Relaxed surfaces of AgGaTe2 (I-42d)

Miller indices refer to the conventional cell with roughly a = 6.3 Å, c = 11.9 Å. A slab's termination, or an adsorbate's site, needn't be the most stable one. Unless it was free, the lattice is the bulk crystal's, which may come from another functional.

A (110) slab (6 Ag, 6 Ga and 12 Te atoms), relaxed in r2SCAN+D3(BJ):
24
Lattice="7.5014 0 0 -2.1655 7.182 0 0 0 25.7529" pbc="T T F"
Te 2.927 6.32 6.685
Te -0.011 2.661 7.352
Ga 7.056 0.137 7.881
Ag 2.405 3.984 7.963
Ag 1.931 6.96 9.165
Te -0.85 6.243 9.443
Ga -1.064 3.61 9.549
Te 3.998 2.613 9.711
Te 0.195 2.747 11.709
Te 2.769 6.137 11.734
Ag -2.15 7.163 11.725
Ga 2.717 3.501 11.836
Ga 1.634 7.092 13.917
Te 3.851 2.546 14.019
Ag -1.068 3.572 14.027
Te -0.888 6.338 14.044
Te 2.916 6.204 16.042
Ga 0.019 0.019 16.204
Te 0.232 2.652 16.31
Ag 3.013 3.369 16.588
Ag 3.488 0.393 17.79
Ga 5.974 3.728 17.872
Te -1.094 6.252 18.401
Te 4.01 2.729 19.068

A (101) slab (6 Ag, 6 Ga and 12 Te atoms), relaxed in r2SCAN+D3(BJ) with the first 10 atoms held:
24
Lattice="6.3266 0 0 -3.1633 6.8018 0 0 0 30.3965" pbc="T T F"
Te 1.582 5.983 11.995
Ag 3.163 3.859 12.801
Te 1.462 1.791 13.501
Ag 0 6.525 14.201
Te -1.582 4.401 15.007
Ga 0 2.388 15.601
Te 4.864 0.32 16.301
Ga 3.163 5.054 17.001
Te 1.582 3.041 17.596
Ag 3.163 0.917 18.402
Te 0.957 4.632 7.564
Ag 3.044 6.067 8.197
Ag 2.83 3.221 8.949
Te 1.72 0.645 9.455
Ga 0.099 5.315 9.914
Te -1.432 3.295 10.716
Ga 0.004 1.181 11.394
Te -1.716 5.644 19.103
Ag 0.163 3.744 19.882
Te 4.877 1.526 20.497
Ga 3.161 6.196 21.237
Ga 2.786 1.985 21.898
Te 1.634 4.27 22.162
Te 1.65 0.074 23.122

A (102) slab (10 Ag, 10 Ga and 20 Te atoms), relaxed in r2SCAN+D3(BJ):
40
Lattice="6.3266 0 0 0 17.4681 0 0 0 23.2881" pbc="T T F"
Te 4.736 2.377 6.752
Te 4.487 15.237 7.041
Te 4.969 6.485 7.083
Te 4.691 10.666 7.335
Ag 5.758 0.069 7.801
Ga 5.953 4.215 7.909
Ag 5.905 13.096 7.862
Ga 6.026 8.604 8.073
Ag 3.606 1.938 9.23
Ga 3.332 15.209 9.303
Ag 3.363 6.27 9.366
Te 1.703 17.314 9.386
Te 1.606 4.111 9.546
Te 1.773 8.594 9.539
Ga 3.191 10.861 9.494
Te 1.777 13.032 9.451
Te 4.813 15.259 11.538
Ga 0.184 17.294 11.508
Te 4.97 1.968 11.644
Te 4.713 10.702 11.644
Ag 0.013 12.962 11.591
Ag 0.013 8.442 11.697
Ga 0.184 4.11 11.78
Te 4.813 6.144 11.751
Te 1.773 12.809 13.749
Te 1.606 17.293 13.742
Te 1.777 8.372 13.837
Ga 3.191 10.543 13.794
Te 1.703 4.089 13.902
Ag 3.363 15.134 13.922
Ga 3.332 6.194 13.985
Ag 3.606 1.998 14.059
Ga 6.026 12.8 15.215
Ag 5.905 8.307 15.426
Ga 5.953 17.188 15.379
Ag 5.758 3.867 15.487
Te 4.691 10.738 15.953
Te 4.487 6.167 16.248
Te 4.969 14.918 16.205
Te 4.736 1.559 16.537

A (211) slab (8 Ag, 8 Ga and 16 Te atoms), relaxed in r2SCAN+D3(BJ) with the first 14 atoms held:
32
Lattice="7.5014 0 0 -0.5024 11.6649 0 0 0 26.3463" pbc="T T F"
Te 6.092 3.257 10.883
Ga 6.999 9.949 11.332
Te 4.507 10.683 11.728
Ag 5.916 5.775 12.02
Te 3.323 6.634 12.468
Ag 4.833 1.601 12.709
Te 2.241 2.525 13.001
Ga 3.248 9.091 13.397
Te 0.756 9.89 13.638
Ga 2.165 4.917 14.086
Te 7.175 5.651 14.482
Ag 1.083 0.743 14.774
Te 5.991 1.602 15.223
Ag 6.999 8.234 15.463
Te 4.59 1.271 6.979
Ag 6.761 0.372 8.138
Ga 4.434 2.885 8.932
Te 2.174 4.152 8.933
Ag 3.609 11.533 9.303
Te 0.786 11.648 9.752
Te 6.706 7.725 10.035
Ag 1.439 6.37 10.525
Ga 1.107 2.472 10.624
Ga 5.502 4.047 15.543
Te 4.422 9.231 15.693
Te 3.247 4.787 16.482
Ag 2.672 7.509 16.834
Ga 4.157 11.583 16.9
Te 2.241 0.772 17.333
Ga 0.188 10.487 18.037
Te 0.399 7.995 18.145
Te 5.55 11.5 19.046

A (001) slab (12 Ag, 12 Ga and 24 Te atoms), relaxed in r2SCAN+D3(BJ):
48
Lattice="6.3266 0 0 0 12.6533 0 0 0 32.4642" pbc="T T F"
Te 4.325 2.514 7.144
Te 2.177 4.348 7.286
Ga 0.083 3.328 8.734
Ag 3.652 0.66 9.018
Ag 3.139 6.282 9.088
Ga 4.981 8.319 9.051
Te 4.952 11.098 9.884
Te 1.34 1.528 10.176
Te 1.3 8.02 10.158
Te 5.015 4.781 10.416
Ag 3.298 9.56 11.472
Ag 3.131 3.058 11.64
Ga 6.246 12.509 11.666
Ga 0.2 6.391 11.844
Te 1.646 11.139 13.119
Te 4.76 1.418 13.188
Te 4.756 7.825 13.176
Te 1.69 4.815 13.275
Ag 6.322 3.135 14.691
Ga 3.25 6.331 14.742
Ag 0.064 9.489 14.664
Ga 3.155 12.632 14.689
Te 1.71 1.571 16.209
Te 4.682 4.727 16.246
Te 1.731 7.897 16.209
Te 4.682 11.067 16.172
Ag 6.322 0.007 17.726
Ga 3.155 3.163 17.728
Ga 3.25 9.464 17.675
Ag 0.064 6.306 17.753
Te 1.69 10.98 19.142
Te 4.76 1.724 19.23
Te 4.756 7.97 19.241
Te 1.646 4.656 19.298
Ga 0.2 9.403 20.574
Ag 3.131 0.084 20.777
Ga 6.246 3.286 20.751
Ag 3.298 6.234 20.945
Te 5.015 11.014 22.001
Te 1.34 1.614 22.242
Te 1.3 7.774 22.259
Te 4.952 4.696 22.533
Ag 3.139 9.513 23.329
Ag 3.652 2.482 23.399
Ga 4.981 7.476 23.367
Ga 0.083 12.467 23.683
Te 2.177 11.446 25.131
Te 4.325 0.628 25.274

A (110) slab (10 Ag, 10 Ga and 20 Te atoms), relaxed in r2SCAN+D3(BJ) with the first 16 atoms held:
40
Lattice="7.5014 0 0 -2.1655 7.182 0 0 0 34.7002" pbc="T T F"
Te 3.826 2.625 13.91
Ga 3.751 0 13.995
Ag -1.083 3.591 13.995
Te -0.907 6.352 14.079
Te 2.844 6.352 16.147
Ga 0 0 16.232
Ag 2.668 3.591 16.232
Te 0.075 2.625 16.316
Te -1.008 6.216 18.384
Ag 3.751 0 18.468
Ga -1.083 3.591 18.468
Te 3.927 2.761 18.553
Te 0.176 2.761 20.621
Ag 0 0 20.705
Ga 2.668 3.591 20.705
Te 2.743 6.216 20.79
Te 2.846 6.434 6.709
Te -0.057 2.727 7.322
Ga 7.011 0.208 7.881
Ag 2.341 4.072 7.931
Ag 1.881 7.013 9.225
Ga 6.386 3.667 9.521
Te -0.907 6.301 9.453
Te 3.943 2.685 9.647
Te 0.154 2.785 11.668
Ag 7.481 0.017 11.764
Ga 2.661 3.568 11.763
Te 2.724 6.205 11.8
Te 3.806 2.614 22.9
Ag 6.399 3.608 22.936
Ga 1.578 7.159 22.937
Te -0.928 6.376 23.032
Te 2.86 6.276 25.053
Ga 7.468 0.076 25.179
Te 0.176 2.71 25.247
Ag 2.964 3.422 25.475
Ag 3.423 0.481 26.77
Ga 5.928 3.799 26.82
Te -1.14 6.318 27.378
Te 3.929 2.843 27.991
